Relaxed surfaces of RbTaCl6 (R-3)

Miller indices refer to the conventional cell with roughly a = 9.2 Å, c = 8.6 Å. A slab's termination, or an adsorbate's site, needn't be the most stable one. Unless it was free, the lattice is the bulk crystal's, which may come from another functional.

A (11-20) slab (12 Cl, 2 Rb and 2 Ta atoms), relaxed in r2SCAN+rVV10:
16
Lattice="6.0913 0 0 -2.0871 7.559 0 0 0 24.2796" pbc="T T F"
Cl 0.934 2.705 7.912
Cl 3.825 4.383 8.404
Cl 0.98 5.844 9.187
Ta 1.994 3.767 9.704
Rb -2.066 7.537 10.036
Cl 3.017 1.714 10.283
Cl 0.135 3.211 11.076
Cl 2.999 4.763 11.617
Cl -0.039 6.575 12.663
Cl 4.913 0.568 13.204
Cl 2.03 2.066 13.997
Rb 5.026 3.801 14.243
Ta 3.054 0.013 14.576
Cl 1.98 5.495 15.092
Cl -0.865 6.956 15.876
Cl 4.113 1.074 16.368

A (11-20) slab with CO added as an adsorbate (1 C, 12 Cl, 1 O, 2 Rb and 2 Ta atoms), relaxed in r2SCAN+rVV10 with the first 8 atoms held:
18
Lattice="6.0913 0 0 -2.0871 7.559 0 0 0 24.2796" pbc="T T F"
Cl 0.934 2.705 6.662
Cl 3.825 4.383 7.154
Cl 0.98 5.844 7.937
Ta 1.994 3.767 8.454
Rb -2.066 7.537 8.786
Cl 3.017 1.714 9.033
Cl 0.135 3.211 9.826
Cl 2.999 4.763 10.367
Cl -0.049 6.568 11.414
Cl 4.908 0.579 11.956
Cl 2.028 2.055 12.753
Rb 5.018 3.797 12.994
Ta 3.054 0.001 13.32
Cl 2.01 5.494 13.809
Cl -0.857 6.931 14.631
Cl 4.087 1.038 15.138
C 0.587 3.138 15.706
O 1.301 2.835 16.521

A (11-20) slab (12 Cl, 2 Rb and 2 Ta atoms), relaxed in HSE06+D4 with the first 8 atoms held:
16
Lattice="6.0913 0 0 -2.0871 7.559 0 0 0 24.2796" pbc="T T F"
Cl 0.934 2.705 6.662
Cl 3.825 4.383 7.154
Cl 0.98 5.844 7.937
Ta 1.994 3.767 8.454
Rb -2.066 7.537 8.786
Cl 3.017 1.714 9.033
Cl 0.135 3.211 9.826
Cl 2.999 4.763 10.367
Cl -0.058 6.598 11.541
Cl 4.886 0.577 12.022
Cl 2.028 2.077 12.859
Rb 5.035 3.815 13.064
Ta 3.063 0.036 13.433
Cl 2.001 5.534 13.942
Cl -0.818 6.985 14.773
Cl 4.146 1.111 15.195

A (11-20) slab with CO added as an adsorbate (1 C, 12 Cl, 1 O, 2 Rb and 2 Ta atoms), relaxed in HSE06+D4 with the first 8 atoms held:
18
Lattice="6.0913 0 0 -2.0871 7.559 0 0 0 24.2796" pbc="T T F"
Cl 0.934 2.705 6.662
Cl 3.825 4.383 7.154
Cl 0.98 5.844 7.937
Ta 1.994 3.767 8.454
Rb -2.066 7.537 8.786
Cl 3.017 1.714 9.033
Cl 0.135 3.211 9.826
Cl 2.999 4.763 10.367
Cl -0.052 6.582 11.525
Cl 4.889 0.599 12.032
Cl 2.023 2.055 12.856
Rb 5.023 3.807 13.087
Ta 3.062 0.015 13.416
Cl 2.034 5.523 13.896
Cl -0.82 6.938 14.748
Cl 4.106 1.06 15.217
C 0.608 3.235 15.949
O 1.308 2.971 16.783
